Relaxed structures from a DFT study of Ni substituting for Si at the Σ5 (210)[001] symmetric tilt grain boundary in fluorite NiSi2

They can include metastable forms and reference structures, such as a clean host or a free molecule. Learned potentials proposed many of the starting structures, and made any amorphous part.

A slab (Ni85Si167), relaxed in r2SCAN with the first 42 atoms held:
252
Lattice="10.7722 0 0 5.3861 12.0437 0 0 0 38.74" pbc="T T F"
Si 4.012 5.509 17.195
Si 6.872 5.541 17.186
Si 9.374 5.605 17.165
Si 12.158 5.59 17.237
Si 12.091 11.531 17.195
Si 6.681 11.626 17.165
Si 9.465 11.612 17.237
Si 14.951 11.562 17.186
Ni 5.518 3.776 17.561
Ni 10.69 3.77 17.592
Ni 7.997 9.792 17.592
Ni 13.597 9.798 17.561
Si 9.658 1.778 18.172
Si 6.965 7.8 18.172
Si 6.601 1.78 18.279
Si 3.908 7.803 18.279
Si 2.777 2.06 18.673
Si 10.856 8.082 18.673
Si 12.164 4.05 19.293
Si 4.039 4.059 19.288
Ni 2.717 5.968 19.281
Si 9.471 10.072 19.293
Si 12.118 10.081 19.288
Ni 10.796 11.989 19.281
Si 9.286 4.133 19.361
Si 6.593 10.155 19.361
Si 6.804 3.947 19.474
Si 14.883 9.969 19.474
Ni 10.624 0.05 19.753
Ni 7.931 6.073 19.753
Si 1.223 1.742 20.458
Si 4.324 1.721 20.476
Ni 6.716 1.801 20.549
Si 9.167 1.834 20.487
Si 12.403 7.743 20.476
Ni 4.023 7.823 20.549
Si 9.302 7.764 20.458
Si 6.474 7.856 20.487
Ni 10.736 3.636 21.116
Ni 8.043 9.658 21.116
Ni 5.267 3.76 21.173
Ni 13.346 9.782 21.173
Si 9.517 1.735 6.506
Si 6.822 7.756 6.505
Si 1.12 2.017 6.765
Si 9.195 8.043 6.767
Ni 8.139 5.952 7.136
Ni 5.447 11.972 7.137
Si 9.7 4.134 7.478
Si 6.624 4.194 7.548
Si 7.009 10.154 7.477
Si 14.702 10.216 7.548
Si 4.1 4.177 7.631
Si 12.178 10.198 7.632
Ni 12.177 4.109 7.7
Ni 9.488 10.134 7.701
Ni 8.038 2.37 8.143
Ni 5.344 8.392 8.143
Ni 2.887 2.251 8.203
Ni 10.966 8.273 8.203
Si 12.22 6.39 8.55
Si 4.142 0.369 8.551
Si 6.698 0.512 8.591
Si 4.005 6.533 8.591
Si 1.443 0.539 8.798
Si 9.41 0.556 8.764
Si 6.716 6.579 8.764
Si 9.522 6.561 8.798
Ni 5.394 4.839 9.513
Ni 10.763 4.78 9.516
Ni 8.071 10.802 9.516
Ni 13.473 10.861 9.513
Si 1.41 3.005 9.842
Si 9.49 9.027 9.843
Si 6.738 3.006 9.899
Si 9.413 2.983 9.894
Si 4.045 9.028 9.899
Si 6.72 9.005 9.894
Si 4.094 2.991 9.952
Si 12.173 9.012 9.952
Ni 5.424 1.168 10.508
Ni 13.503 7.19 10.507
Ni 10.793 1.208 10.558
Ni 8.1 7.23 10.558
Si 4.045 5.433 11.185
Si 6.761 5.441 11.184
Si 9.429 5.425 11.175
Si 12.161 5.429 11.155
Si 6.736 11.447 11.174
Si 9.468 11.45 11.155
Si 12.124 11.455 11.185
Si 14.84 11.463 11.184
Ni 8.086 3.612 11.747
Ni 5.393 9.633 11.747
Ni 2.724 3.62 11.785
Ni 10.803 9.642 11.785
Si 1.363 1.839 12.322
Si 4.072 1.802 12.291
Si 6.749 1.8 12.296
Si 9.443 1.826 12.322
Si 4.056 7.822 12.296
Si 6.75 7.848 12.322
Si 12.151 7.824 12.291
Si 9.442 7.861 12.322
Ni 2.72 0.042 12.957
Ni 8.093 0.035 12.978
Ni 5.4 6.057 12.978
Ni 10.799 6.064 12.957
Si 6.738 4.248 13.523
Si 9.455 4.26 13.517
Si 6.761 10.282 13.517
Si 14.817 10.27 13.523
Si 4.058 4.247 13.581
Si 12.137 4.255 13.565
Si 9.444 10.277 13.566
Si 12.137 10.269 13.581
Ni 5.41 2.418 14.076
Ni 10.777 2.451 14.102
Ni 13.49 8.44 14.076
Ni 8.084 8.473 14.102
Si 1.378 0.691 14.747
Si 9.43 0.665 14.745
Si 6.737 6.687 14.745
Si 9.458 6.712 14.746
Si 6.757 0.646 14.756
Si 4.04 0.672 14.777
Si 4.064 6.668 14.756
Si 12.119 6.694 14.778
Ni 8.098 4.904 15.271
Ni 5.405 10.925 15.272
Ni 2.702 4.897 15.37
Ni 10.781 10.919 15.37
Si 4.08 3.053 15.94
Si 6.773 3.056 15.857
Si 9.422 3.098 15.859
Si 4.08 9.077 15.857
Si 6.729 9.119 15.859
Si 12.159 9.075 15.94
Si 12.105 3.087 15.955
Si 9.412 9.109 15.955
Ni 2.688 1.305 16.555
Ni 8.096 1.273 16.565
Ni 5.403 7.295 16.565
Ni 10.767 7.327 16.555
Si 12.158 5.447 21.511
Si 4.002 5.646 21.491
Si 9.463 11.472 21.503
Si 12.084 11.671 21.486
Si 9.381 5.47 21.585
Si 6.694 11.494 21.587
Si 6.71 5.463 21.665
Si 14.792 11.483 21.667
Ni 2.719 1.218 22.193
Ni 10.795 7.235 22.195
Ni 8.161 1.228 22.427
Ni 5.463 7.246 22.427
Si 1.359 3.012 22.843
Si 6.721 3.003 22.783
Si 9.435 9.032 22.84
Si 14.804 9.026 22.778
Si 4.02 3.037 22.885
Si 9.466 3.027 22.937
Si 6.768 9.045 22.93
Si 12.093 9.055 22.871
Ni 8.097 4.83 23.437
Ni 2.673 4.865 23.371
Ni 5.414 10.851 23.44
Ni 10.751 10.891 23.355
Si 1.39 0.598 24.01
Si 4.041 0.623 24.003
Si 9.46 6.614 24.009
Si 12.116 6.638 24.007
Si 6.741 0.587 24.08
Si 9.48 0.589 24.112
Si 4.048 6.607 24.09
Si 6.771 6.608 24.12
Ni 5.393 2.391 24.645
Ni 13.468 8.418 24.628
Ni 10.86 2.389 24.692
Ni 8.154 8.41 24.681
Si 4.055 4.216 25.217
Si 6.743 4.179 25.237
Si 9.461 4.187 25.232
Si 12.17 4.219 25.237
Si 6.769 10.213 25.241
Si 9.457 10.248 25.205
Si 12.131 10.236 25.183
Si 14.825 10.193 25.234
Ni 10.787 5.997 25.78
Ni 8.105 12.036 25.781
Ni 5.39 5.97 25.894
Ni 13.482 11.99 25.871
Si 9.456 1.744 26.449
Si 6.756 1.772 26.449
Si 6.75 7.777 26.449
Si 12.12 7.799 26.406
Si 1.403 1.768 26.474
Si 4.083 1.771 26.451
Si 4.038 7.791 26.454
Si 9.462 7.779 26.462
Ni 8.122 3.544 27.001
Ni 2.768 3.584 27.029
Ni 5.411 9.565 27.011
Ni 10.807 9.61 26.972
Si 9.424 5.394 27.594
Si 12.157 5.382 27.577
Si 6.738 11.404 27.58
Si 9.477 11.42 27.56
Si 6.758 5.329 27.682
Si 14.838 11.342 27.689
Si 12.168 11.355 27.682
Si 4.069 5.431 27.804
Ni 5.443 1.132 28.21
Ni 10.791 1.115 28.193
Ni 8.08 7.156 28.192
Ni 13.394 7.215 28.15
Si 1.336 2.949 28.804
Si 9.474 2.922 28.85
Si 9.41 8.976 28.786
Si 4.08 2.923 28.89
Si 6.806 2.925 28.93
Si 6.775 8.979 28.857
Si 12.092 8.981 28.864
Si 4.085 8.875 28.972
Ni 10.79 4.771 29.238
Ni 8.118 10.814 29.214
Ni 5.468 4.644 29.422
Ni 13.51 10.721 29.428
Ni 4.218 6.648 29.934
Si 4.012 0.514 29.988
Si 6.866 0.513 30.018
Si 12.105 6.543 29.996
Si 6.672 6.589 30.037
Si 9.514 0.484 30.096
Si 1.256 0.419 30.224
Si 9.272 6.429 30.221
Ni 2.589 2.278 30.548
Ni 10.639 8.286 30.535
Ni 8.218 2.324 30.619
Ni 5.587 8.518 30.708
Si 3.978 4.135 31.2
Si 9.582 4.124 31.176
Si 12.028 4.12 31.172
Si 6.96 10.206 31.206
Si 9.378 10.172 31.162
Si 12.124 10.007 31.252
Ni 10.814 11.942 31.617
Ni 13.372 5.917 31.705
Si 3.648 8.01 31.671
Si 6.559 1.883 32.067
Si 4.195 1.84 32.205
Si 12.1 7.747 32.31

A slab (Ni85Si167), relaxed in r2SCAN with the first 42 atoms held:
252
Lattice="10.7722 0 0 5.3861 12.0437 0 0 0 38.74" pbc="T T F"
Si 4.012 5.509 17.195
Si 6.872 5.541 17.186
Si 9.374 5.605 17.165
Si 12.158 5.59 17.237
Si 12.091 11.531 17.195
Si 6.681 11.626 17.165
Si 9.465 11.612 17.237
Si 14.951 11.562 17.186
Ni 5.518 3.776 17.561
Ni 10.69 3.77 17.592
Ni 7.997 9.792 17.592
Ni 13.597 9.798 17.561
Si 9.658 1.778 18.172
Si 6.965 7.8 18.172
Si 6.601 1.78 18.279
Si 3.908 7.803 18.279
Si 2.777 2.06 18.673
Si 10.856 8.082 18.673
Si 12.164 4.05 19.293
Si 4.039 4.059 19.288
Ni 2.717 5.968 19.281
Si 9.471 10.072 19.293
Si 12.118 10.081 19.288
Ni 10.796 11.989 19.281
Si 9.286 4.133 19.361
Si 6.593 10.155 19.361
Si 6.804 3.947 19.474
Si 14.883 9.969 19.474
Ni 10.624 0.05 19.753
Ni 7.931 6.073 19.753
Si 1.223 1.742 20.458
Si 4.324 1.721 20.476
Ni 6.716 1.801 20.549
Si 9.167 1.834 20.487
Si 12.403 7.743 20.476
Ni 4.023 7.823 20.549
Si 9.302 7.764 20.458
Si 6.474 7.856 20.487
Ni 10.736 3.636 21.116
Ni 8.043 9.658 21.116
Ni 5.267 3.76 21.173
Ni 13.346 9.782 21.173
Si 9.433 1.708 6.464
Si 9.4 7.782 6.664
Si 1.003 2.13 6.825
Ni 7.288 8.149 6.843
Ni 8.29 5.765 7.119
Ni 5.397 12.037 7.145
Si 9.833 4.032 7.447
Si 6.583 4.204 7.53
Si 6.859 10.225 7.538
Si 4.061 4.175 7.649
Ni 9.266 9.943 7.619
Si 12.202 10.168 7.627
Si 14.722 10.229 7.587
Ni 12.299 4.169 7.729
Ni 7.992 2.366 8.135
Ni 2.873 2.226 8.208
Ni 10.99 8.268 8.197
Ni 5.286 8.447 8.243
Si 4.119 0.331 8.529
Si 6.652 0.496 8.555
Si 12.247 6.404 8.582
Si 4.015 6.573 8.617
Si 6.752 6.648 8.55
Si 1.441 0.523 8.78
Si 9.368 0.579 8.772
Si 9.539 6.541 8.809
Ni 10.788 4.76 9.514
Ni 5.394 4.876 9.476
Ni 8.072 10.804 9.524
Ni 13.45 10.88 9.524
Si 9.48 9.008 9.804
Si 1.43 2.996 9.861
Si 4.098 2.996 9.942
Si 6.72 3.028 9.884
Si 9.404 2.975 9.879
Si 6.724 9.002 9.916
Si 12.166 9.021 9.966
Si 14.788 9.051 9.961
Ni 5.418 1.18 10.507
Ni 10.793 1.201 10.547
Ni 8.096 7.214 10.529
Ni 13.488 7.196 10.54
Si 4.058 5.446 11.171
Si 6.759 5.448 11.153
Si 9.43 5.418 11.161
Si 12.162 5.425 11.168
Si 6.735 11.444 11.183
Si 9.463 11.461 11.154
Si 12.103 11.465 11.194
Si 14.84 11.463 11.187
Ni 8.085 3.609 11.735
Ni 2.739 3.625 11.785
Ni 5.389 9.64 11.782
Ni 10.785 9.645 11.783
Si 1.365 1.839 12.316
Si 4.073 1.803 12.296
Si 6.75 1.802 12.291
Si 9.439 1.824 12.315
Si 4.053 7.824 12.315
Si 6.754 7.84 12.307
Si 12.135 7.829 12.308
Si 9.432 7.853 12.309
Ni 2.718 0.047 12.964
Ni 8.09 0.03 12.979
Ni 5.404 6.055 12.974
Ni 10.79 6.059 12.958
Si 6.742 4.251 13.51
Si 9.448 4.258 13.512
Si 6.763 10.288 13.529
Si 14.811 10.271 13.541
Si 4.064 4.248 13.581
Si 12.139 4.256 13.563
Si 9.438 10.279 13.567
Si 12.13 10.266 13.58
Ni 5.417 2.42 14.076
Ni 10.776 2.45 14.094
Ni 13.482 8.44 14.088
Ni 8.082 8.47 14.097
Si 9.43 0.664 14.743
Si 6.736 6.686 14.741
Si 9.454 6.712 14.745
Si 6.756 0.646 14.758
Si 1.377 0.692 14.75
Si 4.042 0.675 14.778
Si 4.066 6.666 14.753
Si 12.113 6.69 14.779
Ni 8.096 4.903 15.271
Ni 5.405 10.928 15.284
Ni 2.702 4.896 15.368
Ni 10.78 10.919 15.371
Si 4.082 3.054 15.938
Si 6.775 3.057 15.855
Si 9.422 3.099 15.856
Si 4.079 9.076 15.859
Si 6.73 9.117 15.857
Si 12.155 9.075 15.946
Si 12.104 3.086 15.953
Si 9.411 9.108 15.953
Ni 2.689 1.306 16.555
Ni 8.099 1.273 16.565
Ni 5.403 7.294 16.564
Ni 10.765 7.326 16.556
Si 12.157 5.449 21.507
Si 4.002 5.647 21.487
Si 9.464 11.47 21.507
Si 12.081 11.669 21.487
Si 9.384 5.471 21.585
Si 6.691 11.493 21.585
Si 6.712 5.463 21.666
Si 14.791 11.485 21.666
Ni 2.716 1.215 22.196
Ni 10.795 7.237 22.196
Ni 8.157 1.228 22.425
Ni 5.464 7.25 22.425
Si 1.356 3.011 22.842
Si 6.722 3.004 22.782
Si 9.435 9.033 22.842
Si 14.801 9.026 22.782
Si 4.016 3.032 22.876
Si 9.463 3.026 22.933
Si 6.77 9.048 22.934
Si 12.095 9.054 22.877
Ni 8.104 4.831 23.442
Ni 2.672 4.867 23.364
Ni 5.411 10.853 23.442
Ni 10.751 10.888 23.364
Si 1.389 0.595 24.016
Si 4.038 0.619 24.006
Si 9.468 6.617 24.016
Si 12.117 6.641 24.006
Si 6.737 0.591 24.078
Si 9.473 0.591 24.109
Si 4.043 6.612 24.078
Si 6.78 6.613 24.109
Ni 5.387 2.394 24.643
Ni 13.466 8.416 24.643
Ni 10.85 2.388 24.69
Ni 8.158 8.41 24.69
Si 4.048 4.212 25.195
Si 6.739 4.18 25.232
Si 9.46 4.191 25.241
Si 12.161 4.218 25.22
Si 6.767 10.213 25.241
Si 9.467 10.24 25.221
Si 12.127 10.234 25.195
Si 14.818 10.202 25.232
Ni 10.803 6.003 25.789
Ni 8.11 12.025 25.79
Ni 5.393 5.978 25.869
Ni 13.472 12 25.869
Si 4.072 1.768 26.445
Si 12.151 7.79 26.445
Si 1.395 1.756 26.468
Si 6.737 1.776 26.458
Si 9.444 1.755 26.452
Si 4.044 7.798 26.458
Si 6.751 7.777 26.452
Si 9.474 7.778 26.468
Ni 8.096 3.55 27.009
Ni 2.746 3.576 27.003
Ni 5.403 9.572 27.009
Ni 10.825 9.598 27.004
Si 9.424 5.38 27.587
Si 12.162 5.385 27.581
Si 6.731 11.402 27.587
Si 9.469 11.407 27.581
Si 6.748 5.339 27.677
Si 4.069 5.362 27.678
Si 12.148 11.384 27.678
Si 14.828 11.361 27.677
Ni 10.784 1.119 28.191
Ni 5.409 1.158 28.22
Ni 8.091 7.141 28.191
Ni 13.488 7.18 28.22
Si 1.337 2.936 28.802
Si 9.416 8.957 28.802
Si 4.051 2.943 28.889
Si 9.451 2.912 28.852
Si 6.758 8.934 28.852
Si 12.13 8.964 28.889
Si 6.77 2.966 28.96
Si 4.077 8.988 28.96
Ni 10.787 4.751 29.221
Ni 8.095 10.772 29.221
Ni 5.402 4.741 29.411
Ni 13.481 10.763 29.411
Si 3.985 0.489 29.995
Si 6.825 0.528 30.021
Si 12.064 6.511 29.996
Si 4.132 6.55 30.021
Si 9.498 0.49 30.105
Si 6.805 6.512 30.105
Si 1.238 0.381 30.211
Si 9.317 6.403 30.212
Ni 2.581 2.252 30.549
Ni 10.66 8.274 30.549
Ni 8.193 2.322 30.626
Ni 5.5 8.344 30.626
Si 9.596 4.099 31.179
Si 12.043 4.113 31.161
Si 6.903 10.121 31.179
Si 9.35 10.135 31.161
Si 4.048 4.039 31.254
Si 12.127 10.06 31.254
Ni 2.7 5.902 31.626
Ni 10.779 11.924 31.626
Si 6.528 1.871 32.074
Si 3.834 7.893 32.074
Si 4.155 1.773 32.237
Si 12.234 7.795 32.237

A slab (Ni85Si167), relaxed in r2SCAN with the first 42 atoms held:
252
Lattice="10.7722 0 0 5.3861 12.0437 0 0 0 38.74" pbc="T T F"
Si 4.012 5.509 17.195
Si 6.872 5.541 17.186
Si 9.374 5.605 17.165
Si 12.158 5.59 17.237
Si 12.091 11.531 17.195
Si 6.681 11.626 17.165
Si 9.465 11.612 17.237
Si 14.951 11.562 17.186
Ni 5.518 3.776 17.561
Ni 10.69 3.77 17.592
Ni 7.997 9.792 17.592
Ni 13.597 9.798 17.561
Si 9.658 1.778 18.172
Si 6.965 7.8 18.172
Si 6.601 1.78 18.279
Si 3.908 7.803 18.279
Si 2.777 2.06 18.673
Si 10.856 8.082 18.673
Si 12.164 4.05 19.293
Si 4.039 4.059 19.288
Ni 2.717 5.968 19.281
Si 9.471 10.072 19.293
Si 12.118 10.081 19.288
Ni 10.796 11.989 19.281
Si 9.286 4.133 19.361
Si 6.593 10.155 19.361
Si 6.804 3.947 19.474
Si 14.883 9.969 19.474
Ni 10.624 0.05 19.753
Ni 7.931 6.073 19.753
Si 1.223 1.742 20.458
Si 4.324 1.721 20.476
Ni 6.716 1.801 20.549
Si 9.167 1.834 20.487
Si 12.403 7.743 20.476
Ni 4.023 7.823 20.549
Si 9.302 7.764 20.458
Si 6.474 7.856 20.487
Ni 10.736 3.636 21.116
Ni 8.043 9.658 21.116
Ni 5.267 3.76 21.173
Ni 13.346 9.782 21.173
Si 9.522 1.74 6.51
Si 6.829 7.762 6.51
Si 1.127 2.013 6.761
Si 9.206 8.036 6.762
Ni 8.14 5.953 7.137
Ni 5.447 11.975 7.137
Si 9.7 4.135 7.478
Si 6.626 4.195 7.549
Si 7.006 10.157 7.479
Si 14.705 10.217 7.55
Si 4.102 4.178 7.629
Si 12.182 10.199 7.629
Ni 12.175 4.108 7.698
Ni 9.483 10.132 7.697
Ni 8.038 2.368 8.143
Ni 5.345 8.39 8.143
Ni 2.89 2.253 8.202
Ni 10.969 8.275 8.202
Si 4.142 0.369 8.549
Si 12.221 6.391 8.55
Si 6.698 0.509 8.588
Si 4.005 6.531 8.589
Si 1.443 0.541 8.799
Si 9.41 0.556 8.765
Si 6.717 6.578 8.765
Si 9.522 6.563 8.799
Ni 5.396 4.838 9.513
Ni 10.763 4.781 9.515
Ni 8.07 10.803 9.515
Ni 13.475 10.859 9.514
Si 1.411 3.006 9.841
Si 9.49 9.027 9.841
Si 6.739 3.005 9.899
Si 9.413 2.983 9.895
Si 4.046 9.027 9.899
Si 6.72 9.005 9.895
Si 4.096 2.99 9.952
Si 12.175 9.012 9.952
Ni 5.425 1.167 10.507
Ni 13.503 7.188 10.507
Ni 10.794 1.21 10.558
Ni 8.101 7.231 10.559
Si 4.046 5.432 11.184
Si 6.762 5.442 11.185
Si 9.429 5.426 11.175
Si 12.162 5.428 11.155
Si 6.736 11.447 11.174
Si 9.469 11.45 11.155
Si 12.125 11.454 11.185
Si 14.841 11.463 11.185
Ni 8.086 3.611 11.747
Ni 5.393 9.633 11.747
Ni 2.724 3.62 11.784
Ni 10.803 9.642 11.784
Si 1.363 1.839 12.322
Si 4.073 1.801 12.291
Si 6.749 1.8 12.296
Si 9.444 1.826 12.323
Si 4.056 7.821 12.296
Si 6.751 7.848 12.323
Si 12.152 7.823 12.291
Si 9.443 7.86 12.323
Ni 2.721 0.041 12.957
Ni 8.094 0.035 12.978
Ni 5.4 6.057 12.978
Ni 10.8 6.063 12.957
Si 6.738 4.248 13.523
Si 9.455 4.26 13.517
Si 6.762 10.281 13.517
Si 14.817 10.269 13.523
Si 4.059 4.247 13.581
Si 12.137 4.254 13.565
Si 9.444 10.276 13.565
Si 12.138 10.269 13.581
Ni 5.411 2.418 14.076
Ni 10.778 2.451 14.103
Ni 13.49 8.44 14.076
Ni 8.085 8.473 14.103
Si 1.379 0.69 14.747
Si 9.43 0.665 14.746
Si 6.737 6.687 14.745
Si 9.458 6.712 14.747
Si 6.757 0.646 14.755
Si 4.04 0.672 14.778
Si 4.064 6.668 14.756
Si 12.119 6.694 14.778
Ni 8.098 4.904 15.271
Ni 5.405 10.925 15.271
Ni 2.703 4.897 15.369
Ni 10.782 10.919 15.369
Si 4.08 3.053 15.94
Si 6.773 3.056 15.856
Si 9.422 3.098 15.859
Si 4.08 9.077 15.856
Si 6.729 9.12 15.859
Si 12.159 9.075 15.94
Si 12.106 3.087 15.956
Si 9.413 9.109 15.955
Ni 2.688 1.305 16.555
Ni 8.096 1.273 16.566
Ni 5.403 7.295 16.566
Ni 10.767 7.327 16.555
Si 12.16 5.447 21.509
Si 4 5.647 21.486
Si 9.461 11.474 21.497
Si 12.082 11.673 21.48
Si 9.383 5.47 21.586
Si 6.692 11.495 21.583
Si 6.713 5.464 21.668
Si 14.79 11.487 21.664
Ni 2.716 1.218 22.195
Ni 10.798 7.235 22.196
Ni 8.159 1.23 22.43
Ni 5.462 7.249 22.427
Si 1.354 3.013 22.845
Si 6.721 3.006 22.785
Si 9.438 9.034 22.836
Si 14.802 9.029 22.782
Si 4.02 3.032 22.882
Si 9.464 3.029 22.937
Si 6.765 9.05 22.927
Si 12.096 9.053 22.873
Ni 10.753 10.898 23.34
Ni 8.104 4.832 23.448
Ni 2.675 4.864 23.37
Ni 5.412 10.861 23.437
Si 1.386 0.606 24.014
Si 4.039 0.626 24.003
Si 9.471 6.616 24.015
Si 12.118 6.638 24.009
Si 6.74 0.589 24.083
Si 9.471 0.593 24.119
Si 4.047 6.607 24.085
Si 6.776 6.611 24.112
Ni 5.392 2.393 24.648
Ni 13.468 8.417 24.644
Ni 10.847 2.397 24.698
Ni 8.158 8.41 24.677
Si 4.053 4.213 25.209
Si 6.74 4.177 25.24
Si 12.168 4.22 25.233
Si 6.779 10.224 25.225
Si 12.125 10.242 25.171
Si 14.818 10.207 25.221
Si 9.454 10.259 25.181
Si 9.455 4.193 25.251
Ni 10.804 6.006 25.799
Ni 8.11 12.039 25.787
Ni 5.398 5.974 25.888
Ni 13.469 11.992 25.889
Si 6.763 7.779 26.441
Si 12.143 7.8 26.437
Si 1.39 1.76 26.475
Si 4.086 1.767 26.459
Si 6.734 1.773 26.469
Si 9.441 1.756 26.454
Si 4.048 7.794 26.454
Si 9.464 7.779 26.458
Ni 10.793 9.629 26.937
Ni 8.091 3.546 27.026
Ni 2.758 3.572 27.021
Ni 5.422 9.58 26.976
Si 9.422 5.376 27.591
Si 12.166 5.378 27.589
Si 6.74 11.406 27.579
Si 9.458 11.419 27.581
Si 6.747 5.336 27.699
Si 4.067 5.375 27.717
Si 14.815 11.341 27.698
Si 12.155 11.368 27.708
Ni 5.422 1.142 28.248
Ni 10.774 1.099 28.191
Ni 8.097 7.147 28.197
Ni 13.478 7.177 28.191
Si 1.337 2.909 28.802
Si 6.771 8.945 28.834
Si 9.426 8.973 28.77
Si 12.033 8.987 28.774
Si 4.055 2.931 28.909
Si 9.446 2.89 28.865
Si 4.151 9.001 28.858
Si 6.771 2.953 28.971
Ni 10.785 4.716 29.222
Ni 8.094 10.778 29.23
Ni 5.402 4.725 29.43
Ni 13.477 10.718 29.457
Si 3.998 0.485 30.019
Si 11.992 6.478 30.002
Si 6.826 0.49 30.062
Si 9.501 0.485 30.106
Si 4.154 6.539 30.129
Si 6.799 6.519 30.097
Si 1.23 0.377 30.244
Si 9.333 6.391 30.213
Ni 5.518 8.344 30.545
Ni 10.655 8.276 30.518
Ni 13.399 8.319 30.475
Ni 2.575 2.246 30.561
Ni 8.184 2.311 30.638
Si 9.583 4.096 31.193
Si 12.032 4.102 31.182
Si 6.907 10.11 31.199
Si 9.367 10.134 31.16
Si 3.992 4.045 31.267
Si 12.039 10.018 31.473
Ni 13.373 5.916 31.649
Ni 10.779 11.933 31.677
Si 6.519 1.889 32.094
Si 4.135 1.776 32.268
Si 12.062 7.689 32.367
